Relaxed structures: P31c Si3N4(10-10) on R-3m Bi2Te3(0001)

3 cells of Si3N4(10-10) on 8 of Bi2Te3(0001), with [1-210] along [10-10]; the film is strained by +4.3% and −1.7% in the plane and −0.7% along its normal. The learned potential PET-MAD placed the film on the substrate, for up to three pairs of terminations. DFT then relaxed up to 6 Å on each side of the interface, with the rest of the substrate held and the rest of the film rigid, and the same atoms of each slab alone.

The strained slab of P31c Si3N4(10-10) alone (144 N and 108 Si atoms), relaxed in r2SCAN+rVV10:
252
Lattice="0 7.6092 0 -17.5727 0 0 0 0 32" pbc="T T F"
Si -16.444 2.157 6.671
Si -10.587 2.157 6.671
Si -4.729 2.157 6.671
N -12.249 1.909 6.78
N -6.391 1.909 6.78
N -0.533 1.909 6.78
N -12.98 6.791 6.877
N -7.123 6.792 6.877
N -1.265 6.791 6.877
N -15.071 1.351 7.101
N -9.213 1.351 7.101
N -3.355 1.351 7.101
N -16.534 3.784 7.147
N -10.676 3.785 7.147
N -4.819 3.784 7.147
Si -13.4 0.691 7.228
Si -7.542 0.692 7.228
Si -1.684 0.692 7.229
N -13.671 4.333 7.513
N -7.813 4.334 7.514
N -1.956 4.333 7.513
Si -12.319 3.41 7.73
Si -6.461 3.41 7.73
Si -0.604 3.41 7.73
Si -15.22 4.226 8.209
Si -9.362 4.226 8.209
Si -3.505 4.226 8.209
Si -13.411 5.95 8.241
Si -7.554 5.951 8.241
Si -1.696 5.95 8.241
Si -15.189 1.372 8.921
Si -9.331 1.373 8.921
Si -3.474 1.372 8.921
N -15.143 5.789 8.905
N -9.286 5.789 8.905
N -3.428 5.789 8.905
N -13.62 0.695 9.056
N -7.763 0.696 9.056
N -1.905 0.695 9.056
N -16.631 0.572 9.373
N -10.773 0.573 9.373
N -4.916 0.572 9.373
N -15.238 2.99 9.414
N -12.219 2.964 9.393
N -9.38 2.99 9.414
N -6.361 2.964 9.393
N -3.523 2.99 9.414
N -0.503 2.964 9.393
N -12.127 5.685 9.504
N -6.27 5.685 9.504
N -0.412 5.685 9.504
Si -16.444 6.506 9.803
Si -10.587 6.506 9.803
Si -4.729 6.505 9.803
Si -12.256 1.341 9.903
Si -6.398 1.341 9.903
Si -0.54 1.341 9.903
Si -12.264 4.257 10.492
Si -6.407 4.257 10.492
Si -0.549 4.257 10.492
Si -15.211 3.323 11.072
Si -9.354 3.323 11.072
Si -3.496 3.323 11.072
N -16.675 4.151 11.484
N -13.726 4.179 11.456
N -10.817 4.151 11.484
N -7.868 4.179 11.456
N -4.96 4.151 11.484
N -2.011 4.179 11.456
N -16.172 6.75 11.527
N -10.314 6.75 11.527
N -4.457 6.75 11.527
N -12.21 1.259 11.638
N -6.352 1.259 11.638
N -0.494 1.259 11.638
N -15.111 1.819 11.951
N -9.253 1.819 11.951
N -3.395 1.819 11.951
Si -16.462 0.72 12.204
Si -10.604 0.72 12.204
Si -4.747 0.72 12.204
Si -16.462 5.427 12.615
Si -10.605 5.427 12.615
Si -4.747 5.427 12.615
Si -13.533 1.621 12.732
Si -7.676 1.621 12.732
Si -1.818 1.621 12.732
Si -13.536 4.524 13.142
Si -7.678 4.524 13.142
Si -1.821 4.524 13.142
N -12.185 5.622 13.393
N -6.327 5.622 13.393
N -0.47 5.622 13.393
N -15.117 5.094 13.702
N -9.259 5.094 13.702
N -3.401 5.094 13.702
N -13.204 2.954 13.784
N -7.347 2.954 13.784
N -1.489 2.954 13.784
N -16.664 0.345 13.891
N -10.806 0.345 13.891
N -4.949 0.345 13.891
N -13.741 0.36 13.913
N -7.883 0.36 13.913
N -2.026 0.36 13.913
Si -12.287 7.095 14.312
Si -6.43 7.095 14.312
Si -0.572 7.095 14.312
Si -15.224 0.446 14.864
Si -9.366 0.446 14.864
Si -3.509 0.446 14.864
Si -15.223 5.146 15.441
Si -9.366 5.146 15.441
Si -3.508 5.146 15.441
Si -13.533 2.726 15.47
Si -7.675 2.726 15.47
Si -1.817 2.726 15.47
N -15.115 1.965 15.696
N -9.257 1.965 15.696
N -3.4 1.965 15.696
N -16.669 4.369 16.017
N -13.743 4.369 15.991
N -10.812 4.369 16.017
N -7.885 4.369 15.991
N -4.954 4.369 16.017
N -2.027 4.369 15.991
N -15.219 6.769 16.005
N -12.288 6.766 16.004
N -9.361 6.769 16.005
N -6.431 6.766 16.004
N -3.504 6.769 16.005
N -0.573 6.766 16.004
N -12.185 1.964 16.309
N -6.328 1.964 16.309
N -0.47 1.964 16.309
Si -16.461 2.726 16.537
Si -10.603 2.726 16.537
Si -4.746 2.726 16.537
Si -12.296 5.143 16.568
Si -6.438 5.143 16.568
Si -0.581 5.143 16.568
Si -12.295 0.445 17.142
Si -6.437 0.445 17.142
Si -0.58 0.445 17.142
Si -15.219 7.097 17.696
Si -9.361 7.097 17.696
Si -3.503 7.097 17.696
N -13.736 0.345 18.116
N -7.878 0.345 18.116
N -2.021 0.345 18.116
N -16.672 0.361 18.097
N -10.815 0.361 18.097
N -4.957 0.361 18.097
N -16.134 2.954 18.223
N -10.276 2.954 18.223
N -4.419 2.954 18.223
N -12.188 5.094 18.306
N -6.33 5.094 18.306
N -0.473 5.094 18.306
N -15.111 5.623 18.613
N -9.253 5.623 18.613
N -3.395 5.623 18.613
Si -16.462 4.525 18.865
Si -10.604 4.525 18.865
Si -4.747 4.525 18.865
Si -16.462 1.623 19.277
Si -10.605 1.623 19.277
Si -4.747 1.623 19.277
Si -13.533 5.426 19.394
Si -7.676 5.426 19.394
Si -1.818 5.426 19.394
Si -13.536 0.719 19.803
Si -7.678 0.719 19.803
Si -1.821 0.719 19.803
N -12.185 1.818 20.055
N -6.327 1.818 20.055
N -0.47 1.818 20.055
N -15.117 1.289 20.364
N -9.259 1.289 20.364
N -3.401 1.289 20.364
N -13.204 6.758 20.446
N -7.347 6.758 20.446
N -1.489 6.758 20.446
N -16.654 4.182 20.549
N -13.743 4.154 20.52
N -10.797 4.182 20.549
N -7.886 4.154 20.52
N -4.939 4.182 20.549
N -2.028 4.154 20.52
Si -12.282 3.321 20.926
Si -6.424 3.321 20.926
Si -0.566 3.321 20.926
Si -15.192 4.262 21.504
Si -9.334 4.262 21.504
Si -3.477 4.262 21.504
Si -15.174 1.351 22.095
Si -9.316 1.351 22.095
Si -3.459 1.351 22.095
Si -13.499 6.511 22.177
Si -7.641 6.511 22.177
Si -1.784 6.511 22.177
N -15.048 5.698 22.476
N -9.191 5.698 22.476
N -3.333 5.698 22.476
N -13.687 0.578 22.621
N -7.83 0.578 22.621
N -1.972 0.578 22.621
N -15.139 2.973 22.605
N -12.304 2.994 22.586
N -9.282 2.973 22.605
N -6.447 2.994 22.586
N -3.424 2.973 22.605
N -0.589 2.994 22.586
N -16.536 0.701 22.931
N -10.678 0.701 22.931
N -4.821 0.701 22.931
Si -12.238 1.375 23.06
Si -6.381 1.375 23.06
Si -0.523 1.375 23.06
N -12.201 5.802 23.084
N -6.344 5.802 23.084
N -0.486 5.802 23.084
Si -16.326 5.963 23.749
Si -10.468 5.963 23.749
Si -4.611 5.963 23.749
Si -12.278 4.241 23.777
Si -6.42 4.241 23.777
Si -0.563 4.241 23.777
Si -15.243 3.429 24.257
Si -9.386 3.429 24.257
Si -3.528 3.429 24.257
N -16.594 4.346 24.483
N -10.736 4.346 24.483
N -4.879 4.346 24.483
Si -16.31 0.701 24.765
Si -10.452 0.701 24.765
Si -4.595 0.701 24.765
N -13.595 3.805 24.843
N -7.738 3.805 24.843
N -1.88 3.805 24.843
N -12.132 1.361 24.884
N -6.274 1.361 24.884
N -0.417 1.361 24.884
N -15.88 6.808 25.106
N -10.023 6.808 25.106
N -4.165 6.808 25.106
N -15.168 1.927 25.213
N -9.311 1.927 25.213
N -3.453 1.927 25.213
Si -13.505 2.175 25.296
Si -7.647 2.175 25.296
Si -1.79 2.175 25.296

The interface (48 Bi, 144 N, 108 Si and 72 Te atoms), relaxed in r2SCAN+rVV10:
372
Lattice="0 7.6092 0 -17.5727 0 0 0 0 64.8" pbc="T T F"
Te -17.566 0.005 6.681
Te -13.172 0.005 6.681
Te -8.779 0.005 6.681
Te -4.386 0.005 6.681
Te -15.369 3.81 6.681
Te -10.976 3.81 6.681
Te -6.583 3.81 6.681
Te -2.189 3.81 6.681
Bi -15.369 1.273 8.388
Bi -10.976 1.273 8.388
Bi -6.583 1.273 8.388
Bi -2.19 1.273 8.388
Bi -17.566 5.078 8.388
Bi -13.173 5.078 8.388
Bi -8.78 5.078 8.388
Bi -4.386 5.078 8.388
Te -17.569 2.54 10.452
Te -13.176 2.54 10.452
Te -8.783 2.54 10.452
Te -4.39 2.54 10.452
Te -15.373 6.345 10.452
Te -10.979 6.345 10.452
Te -6.586 6.345 10.452
Te -2.193 6.345 10.452
Bi -13.18 0 12.488
Bi -8.786 0 12.488
Bi -4.393 0 12.488
Bi 0 0 12.488
Bi -15.376 3.805 12.488
Bi -10.983 3.805 12.488
Bi -6.59 3.805 12.488
Bi -2.197 3.805 12.488
Te -15.376 1.268 14.207
Te -10.983 1.268 14.207
Te -6.59 1.268 14.207
Te -2.197 1.268 14.207
Te -13.18 5.073 14.207
Te -8.786 5.073 14.207
Te -4.393 5.073 14.207
Te 0 5.073 14.207
Te -13.18 2.536 17.22
Te -8.786 2.536 17.22
Te -4.393 2.536 17.22
Te 0 2.536 17.22
Te -15.376 6.341 17.22
Te -10.983 6.341 17.22
Te -6.59 6.341 17.22
Te -2.197 6.341 17.22
Bi -13.18 0 18.939
Bi -8.786 0 18.939
Bi -4.393 0 18.939
Bi 0 0 18.939
Bi -15.376 3.805 18.939
Bi -10.983 3.805 18.939
Bi -6.59 3.805 18.939
Bi -2.197 3.805 18.939
Te -15.376 1.268 20.977
Te -10.983 1.268 20.977
Te -6.59 1.268 20.977
Te -2.197 1.268 20.977
Te -13.18 5.073 20.977
Te -8.786 5.073 20.977
Te -4.393 5.073 20.977
Te 0 5.073 20.977
Bi -13.18 2.536 23.016
Bi -8.786 2.536 23.016
Bi -4.393 2.536 23.016
Bi 0 2.536 23.016
Bi -15.376 6.341 23.016
Bi -10.983 6.341 23.016
Bi -6.59 6.341 23.016
Bi -2.197 6.341 23.016
Te -13.18 0 24.735
Te -8.786 0 24.735
Te -4.393 0 24.735
Te 0 0 24.735
Te -15.376 3.805 24.735
Te -10.983 3.805 24.735
Te -6.59 3.805 24.735
Te -2.197 3.805 24.735
Te -15.376 1.268 27.747
Te -10.983 1.268 27.747
Te -6.59 1.268 27.747
Te -2.197 1.268 27.747
Te -13.18 5.073 27.747
Te -8.786 5.073 27.747
Te -4.393 5.073 27.747
Te 0 5.073 27.747
Bi -13.18 2.536 29.466
Bi -8.786 2.536 29.466
Bi -4.393 2.536 29.466
Bi 0 2.536 29.466
Bi -15.376 6.341 29.466
Bi -10.983 6.341 29.466
Bi -6.59 6.341 29.466
Bi -2.197 6.341 29.466
Te -4.38 0.002 31.473
Te -15.355 3.769 31.523
Te -10.976 3.807 31.547
Te -6.62 3.82 31.492
Te -2.201 3.802 31.467
Te -17.559 7.592 31.531
Te -13.193 7.59 31.543
Te -8.802 7.585 31.467
Bi -6.577 1.286 33.483
Bi -2.187 1.274 33.545
Bi -4.385 5.061 33.477
Bi -15.388 1.234 33.637
Bi -10.99 1.246 33.551
Bi -17.557 5.04 33.552
Bi -13.181 5.041 33.618
Bi -8.786 5.078 33.606
Te -8.745 2.516 35.22
Te -4.446 2.53 35.195
Te -2.204 6.338 35.155
Te -6.508 6.386 35.241
Te -13.134 2.473 35.295
Te -0.033 2.499 35.342
Te -15.434 6.277 35.302
Te -10.99 6.333 35.324
N -8.067 5.027 37.916
N -8.511 0.243 38.076
N -15.085 2.726 38.147
N -3.255 2.694 38.131
N -13.155 4.949 38.063
N -1.398 4.962 38.09
N -14.372 7.571 38.262
N -2.753 7.516 38.362
N -9.986 2.768 38.573
Si -7.743 6.517 38.565
Si -14.322 4.026 38.716
Si -2.55 4.008 38.715
Si -13.305 6.458 38.712
Si -1.617 6.454 38.748
Si -9.04 4.127 38.831
Si -14.593 1.399 39.044
Si -2.952 1.372 39.078
Si -8.955 1.382 39.158
Si -11.372 2.339 39.803
N -12.96 1.591 40.048
Si -17.418 2.276 40.034
Si -5.805 2.276 40.11
N -6.924 6.459 40.133
N -16 1.357 40.221
N -4.371 1.379 40.219
N -7.328 1.582 40.202
N -1.367 1.554 40.182
N -10.206 1.144 40.322
N -12.551 6.475 40.271
N -0.846 6.481 40.294
N -14.406 4.34 40.446
N -2.699 4.334 40.444
N -8.638 4.288 40.502
N -5.644 3.87 40.638
N -17.307 3.832 40.695
N -11.445 3.822 40.73
Si -7.059 4.919 40.925
Si -12.817 4.904 40.968
Si -1.113 4.914 40.969
Si -12.828 0.281 41.25
Si -7.085 0.183 41.288
Si -1.158 0.226 41.326
Si -15.723 4.002 41.513
Si -4.037 4 41.489
Si -9.94 3.971 41.594
Si -15.773 1.046 41.9
Si -4.101 1.032 41.895
Si -9.957 0.998 41.975
N -14.39 0.01 42.121
N -2.721 7.599 42.146
N -8.566 7.577 42.202
N -5.707 0.468 42.422
N -17.388 0.508 42.457
N -11.554 0.488 42.481
N -15.489 2.637 42.546
N -3.822 2.631 42.529
N -9.627 2.6 42.566
N -7.17 5.272 42.62
N -10.115 5.235 42.737
N -4.262 5.247 42.673
N -15.964 5.263 42.683
N -13.036 5.259 42.658
N -1.32 5.26 42.66
Si -14.496 6.148 43.061
Si -8.658 6.107 43.095
Si -2.799 6.122 43.074
Si -17.45 5.164 43.63
Si -11.621 5.163 43.644
Si -5.745 5.162 43.622
Si -17.491 0.455 44.203
Si -11.633 0.455 44.203
Si -5.776 0.455 44.203
Si -15.8 2.875 44.233
Si -9.942 2.875 44.233
Si -4.085 2.875 44.233
N -17.382 3.636 44.459
N -11.525 3.636 44.459
N -5.667 3.636 44.459
N -16.01 1.233 44.754
N -13.079 1.232 44.779
N -10.152 1.233 44.754
N -7.222 1.232 44.779
N -4.295 1.233 44.754
N -1.364 1.232 44.779
N -17.486 6.441 44.768
N -14.556 6.444 44.766
N -11.628 6.441 44.768
N -8.698 6.444 44.766
N -5.771 6.441 44.768
N -2.84 6.444 44.766
N -14.452 3.637 45.072
N -8.595 3.637 45.072
N -2.737 3.637 45.072
Si -14.563 0.458 45.331
Si -8.705 0.458 45.331
Si -2.848 0.458 45.331
Si -12.87 2.875 45.3
Si -7.013 2.875 45.3
Si -1.155 2.875 45.3
Si -14.562 5.156 45.905
Si -8.704 5.156 45.905
Si -2.847 5.156 45.905
Si -17.486 6.113 46.459
Si -11.628 6.113 46.459
Si -5.771 6.113 46.459
N -13.082 5.24 46.859
N -7.225 5.24 46.859
N -1.367 5.24 46.859
N -16.003 5.257 46.878
N -10.146 5.257 46.878
N -4.288 5.257 46.878
N -12.543 2.647 46.986
N -6.686 2.647 46.986
N -0.828 2.647 46.986
N -14.455 0.507 47.069
N -8.598 0.507 47.069
N -2.74 0.507 47.069
N -17.378 7.587 47.376
N -11.52 7.587 47.376
N -5.663 7.587 47.376
Si -12.872 1.077 47.628
Si -7.014 1.077 47.628
Si -1.157 1.077 47.628
Si -12.872 3.978 48.04
Si -7.014 3.978 48.04
Si -1.157 3.978 48.04
Si -15.8 0.175 48.156
Si -9.943 0.175 48.156
Si -4.085 0.175 48.156
Si -15.803 4.882 48.566
Si -9.946 4.882 48.566
Si -4.088 4.882 48.566
N -14.452 3.783 48.817
N -8.595 3.783 48.817
N -2.737 3.783 48.817
N -17.384 4.312 49.126
N -11.526 4.312 49.126
N -5.669 4.312 49.126
N -15.472 6.452 49.208
N -9.614 6.452 49.208
N -3.756 6.452 49.208
N -16.008 1.437 49.337
N -10.151 1.437 49.337
N -4.293 1.437 49.337
N -13.074 1.451 49.315
N -7.216 1.451 49.315
N -1.359 1.451 49.315
Si -14.555 2.311 49.736
Si -8.697 2.311 49.736
Si -2.84 2.311 49.736
Si -17.491 1.351 50.289
Si -11.634 1.351 50.289
Si -5.776 1.351 50.289
Si -17.491 4.259 50.865
Si -11.633 4.259 50.865
Si -5.776 4.259 50.865
Si -15.8 6.68 50.894
Si -9.942 6.68 50.894
Si -4.085 6.68 50.894
N -17.382 7.441 51.121
N -11.525 7.441 51.121
N -5.667 7.441 51.121
N -17.486 2.636 51.429
N -14.556 2.639 51.428
N -11.628 2.636 51.429
N -8.698 2.639 51.428
N -5.771 2.636 51.429
N -2.84 2.639 51.428
N -16.01 5.037 51.416
N -13.079 5.037 51.441
N -10.152 5.037 51.416
N -7.222 5.037 51.441
N -4.295 5.037 51.416
N -1.364 5.037 51.441
N -14.452 7.441 51.734
N -8.595 7.441 51.734
N -2.737 7.441 51.734
Si -14.563 4.263 51.992
Si -8.705 4.263 51.992
Si -2.848 4.263 51.992
Si -12.87 6.679 51.962
Si -7.013 6.679 51.962
Si -1.155 6.679 51.962
Si -14.562 1.352 52.566
Si -8.704 1.352 52.566
Si -2.847 1.352 52.566
Si -17.471 2.312 53.108
Si -11.613 2.312 53.108
Si -5.755 2.312 53.108
N -13.066 1.441 53.506
N -7.209 1.441 53.506
N -1.351 1.441 53.506
N -15.991 1.454 53.538
N -10.133 1.454 53.538
N -4.276 1.454 53.538
N -14.488 4.309 53.74
N -8.63 4.309 53.74
N -2.773 4.309 53.74
N -12.569 6.431 53.652
N -6.711 6.431 53.652
N -0.854 6.431 53.652
N -17.381 3.78 54.032
N -11.523 3.78 54.032
N -5.666 3.78 54.032
Si -12.88 4.839 54.276
Si -7.022 4.839 54.276
Si -1.165 4.839 54.276
Si -12.824 0.192 54.675
Si -6.966 0.192 54.675
Si -1.109 0.192 54.675
Si -15.846 4.011 54.869
Si -9.988 4.011 54.869
Si -4.13 4.011 54.869
Si -15.8 1.118 55.232
Si -9.943 1.118 55.232
Si -4.085 1.118 55.232
N -14.417 0.03 55.479
N -8.559 0.03 55.479
N -2.701 0.03 55.479
N -17.37 0.529 55.741
N -11.512 0.529 55.741
N -5.655 0.529 55.741
N -15.528 2.675 55.917
N -9.671 2.675 55.917
N -3.813 2.675 55.917
N -13.157 5.151 55.947
N -7.3 5.151 55.947
N -1.442 5.151 55.947
N -16.073 5.361 55.988
N -10.216 5.361 55.988
N -4.358 5.361 55.988
Si -14.572 6.074 56.059
Si -8.714 6.074 56.059
Si -2.856 6.074 56.059
Si -11.812 5.188 57.145
Si -5.954 5.188 57.145
Si -0.097 5.188 57.145
Si -17.293 0.219 57.483
Si -11.435 0.219 57.483
Si -5.577 0.219 57.483
Si -16.303 2.653 57.481
Si -10.446 2.653 57.481
Si -4.588 2.653 57.481
N -17.403 3.746 57.876
N -11.546 3.746 57.876
N -5.688 3.746 57.876
N -12.199 6.528 58.035
N -6.342 6.528 58.035
N -0.484 6.528 58.035
N -16.125 1.149 58.124
N -10.267 1.149 58.124
N -4.41 1.149 58.124

The strained slab of P31c Si3N4(10-10) alone (144 N and 108 Si atoms), relaxed in r2SCAN+rVV10:
252
Lattice="0 7.6092 0 -17.5727 0 0 0 0 33.6" pbc="T T F"
N -7.999 5.013 6.702
N -1.481 4.97 6.815
N -8.479 0.227 6.859
N -14.995 2.687 6.871
N -3.389 2.72 6.922
N -13.087 4.929 6.864
N -14.443 7.495 7.106
N -2.749 7.554 7.085
N -9.944 2.759 7.334
Si -7.756 6.499 7.391
Si -14.265 3.984 7.466
Si -2.62 4.02 7.465
Si -13.322 6.425 7.511
Si -1.656 6.457 7.488
Si -8.994 4.112 7.596
Si -14.596 1.371 7.801
Si -3 1.384 7.823
Si -8.936 1.373 7.932
Si -11.361 2.328 8.57
N -12.943 1.57 8.806
Si -17.451 2.271 8.875
Si -5.795 2.273 8.88
N -6.912 6.455 8.93
N -4.383 1.348 8.999
N -16.015 1.382 8.991
N -7.319 1.582 8.977
N -1.396 1.56 8.96
N -0.873 6.481 9.037
N -10.191 1.138 9.091
N -12.532 6.462 9.055
N -14.397 4.319 9.205
N -2.709 4.33 9.209
N -8.632 4.292 9.274
N -5.641 3.862 9.421
N -17.315 3.844 9.461
N -11.436 3.804 9.502
Si -12.812 4.888 9.733
Si -7.052 4.91 9.711
Si -1.128 4.92 9.726
Si -12.82 0.272 10.016
Si -7.08 0.187 10.07
Si -1.172 0.216 10.085
Si -15.716 4 10.271
Si -4.035 3.996 10.263
Si -9.936 3.966 10.363
Si -15.771 1.044 10.664
Si -9.953 0.995 10.746
Si -4.099 1.025 10.671
N -14.389 0.008 10.886
N -2.724 7.591 10.921
N -8.563 7.574 10.976
N -17.392 0.503 11.219
N -5.705 0.465 11.2
N -11.549 0.486 11.252
N -15.494 2.636 11.315
N -9.619 2.596 11.337
N -3.819 2.625 11.3
N -13.037 5.247 11.427
N -4.261 5.241 11.448
N -15.961 5.259 11.448
N -7.173 5.261 11.402
N -1.318 5.261 11.422
N -10.114 5.23 11.506
Si -14.494 6.144 11.826
Si -2.798 6.116 11.845
Si -8.659 6.102 11.866
Si -17.447 5.161 12.393
Si -11.622 5.159 12.411
Si -5.744 5.157 12.394
Si -17.49 0.451 12.972
Si -11.632 0.451 12.972
Si -5.775 0.451 12.972
Si -15.799 2.871 13.002
Si -9.941 2.871 13.002
Si -4.084 2.871 13.002
N -17.381 3.632 13.228
N -11.524 3.632 13.228
N -5.666 3.632 13.228
N -16.009 1.229 13.523
N -13.078 1.228 13.548
N -10.152 1.229 13.523
N -7.221 1.228 13.548
N -4.294 1.229 13.523
N -1.363 1.228 13.548
N -17.485 6.437 13.537
N -14.555 6.44 13.536
N -11.628 6.437 13.537
N -8.697 6.44 13.536
N -5.77 6.437 13.537
N -2.84 6.44 13.536
N -14.452 3.633 13.841
N -8.594 3.633 13.841
N -2.737 3.633 13.841
Si -14.562 0.454 14.1
Si -8.704 0.454 14.1
Si -2.847 0.454 14.1
Si -12.87 2.871 14.069
Si -7.012 2.871 14.069
Si -1.155 2.871 14.069
Si -14.561 5.153 14.674
Si -8.704 5.153 14.674
Si -2.846 5.153 14.674
Si -17.485 6.109 15.228
Si -11.628 6.109 15.228
Si -5.77 6.109 15.228
N -13.081 5.236 15.628
N -7.224 5.236 15.628
N -1.366 5.236 15.628
N -16.002 5.253 15.647
N -10.145 5.253 15.647
N -4.287 5.253 15.647
N -14.454 0.503 15.838
N -8.597 0.503 15.838
N -2.739 0.503 15.838
N -12.543 2.643 15.755
N -6.685 2.643 15.755
N -0.828 2.643 15.755
N -17.377 7.583 16.145
N -11.519 7.583 16.145
N -5.662 7.583 16.145
Si -12.871 1.073 16.397
Si -7.013 1.073 16.397
Si -1.156 1.073 16.397
Si -12.871 3.975 16.809
Si -7.013 3.975 16.809
Si -1.156 3.975 16.809
Si -15.8 0.171 16.925
Si -9.942 0.171 16.925
Si -4.085 0.171 16.925
Si -15.802 4.878 17.335
Si -9.945 4.878 17.335
Si -4.087 4.878 17.335
N -14.451 3.78 17.586
N -8.594 3.78 17.586
N -2.736 3.78 17.586
N -17.383 4.308 17.895
N -11.526 4.308 17.895
N -5.668 4.308 17.895
N -15.471 6.448 17.977
N -9.613 6.448 17.977
N -3.756 6.448 17.977
N -16.007 1.433 18.106
N -13.073 1.448 18.084
N -10.15 1.433 18.106
N -7.215 1.448 18.084
N -4.292 1.433 18.106
N -1.358 1.448 18.084
Si -14.554 2.307 18.506
Si -8.696 2.307 18.506
Si -2.839 2.307 18.506
Si -17.49 1.347 19.058
Si -11.633 1.347 19.058
Si -5.775 1.347 19.058
Si -17.49 4.256 19.634
Si -11.632 4.256 19.634
Si -5.775 4.256 19.634
Si -15.799 6.676 19.663
Si -9.941 6.676 19.663
Si -4.084 6.676 19.663
N -17.381 7.437 19.89
N -11.524 7.437 19.89
N -5.666 7.437 19.89
N -17.485 2.633 20.199
N -14.555 2.636 20.197
N -11.628 2.633 20.199
N -8.697 2.636 20.197
N -5.77 2.633 20.199
N -2.84 2.636 20.197
N -16.009 5.034 20.185
N -13.078 5.033 20.21
N -10.152 5.034 20.185
N -7.221 5.033 20.21
N -4.294 5.034 20.185
N -1.363 5.033 20.21
N -14.452 7.438 20.503
N -8.594 7.438 20.503
N -2.737 7.438 20.503
Si -12.87 6.676 20.731
Si -7.012 6.676 20.731
Si -1.155 6.676 20.731
Si -14.562 4.259 20.761
Si -8.704 4.259 20.761
Si -2.847 4.259 20.761
Si -14.561 1.348 21.336
Si -8.704 1.348 21.336
Si -2.846 1.348 21.336
Si -17.47 2.308 21.878
Si -11.612 2.308 21.878
Si -5.755 2.308 21.878
N -13.066 1.437 22.275
N -7.208 1.437 22.275
N -1.351 1.437 22.275
N -15.99 1.45 22.308
N -10.132 1.45 22.308
N -4.275 1.45 22.308
N -12.568 6.428 22.421
N -6.71 6.428 22.421
N -0.853 6.428 22.421
N -14.487 4.306 22.509
N -8.629 4.306 22.509
N -2.772 4.306 22.509
N -17.38 3.776 22.802
N -11.523 3.776 22.802
N -5.665 3.776 22.802
Si -12.879 4.835 23.045
Si -7.022 4.835 23.045
Si -1.164 4.835 23.045
Si -12.823 0.188 23.444
Si -6.965 0.188 23.444
Si -1.108 0.188 23.444
Si -15.845 4.007 23.639
Si -9.987 4.007 23.639
Si -4.13 4.007 23.639
Si -15.799 1.114 24.001
Si -9.942 1.114 24.001
Si -4.084 1.114 24.001
N -14.416 0.026 24.248
N -8.558 0.026 24.248
N -2.701 0.026 24.248
N -17.369 0.525 24.51
N -11.512 0.525 24.51
N -5.654 0.525 24.51
N -15.527 2.671 24.686
N -9.67 2.671 24.686
N -3.812 2.671 24.686
N -13.157 5.147 24.716
N -7.299 5.147 24.716
N -1.441 5.147 24.716
N -16.073 5.357 24.757
N -10.215 5.357 24.757
N -4.357 5.357 24.757
Si -14.571 6.071 24.828
Si -8.713 6.071 24.828
Si -2.856 6.071 24.828
Si -11.811 5.184 25.915
Si -5.954 5.184 25.915
Si -0.096 5.184 25.915
Si -16.302 2.649 26.25
Si -10.445 2.649 26.25
Si -4.587 2.649 26.25
Si -17.292 0.215 26.253
Si -11.434 0.215 26.253
Si -5.577 0.215 26.253
N -17.402 3.742 26.645
N -11.545 3.742 26.645
N -5.687 3.742 26.645
N -12.199 6.524 26.804
N -6.341 6.524 26.804
N -0.484 6.524 26.804
N -16.124 1.146 26.893
N -10.266 1.146 26.893
N -4.409 1.146 26.893
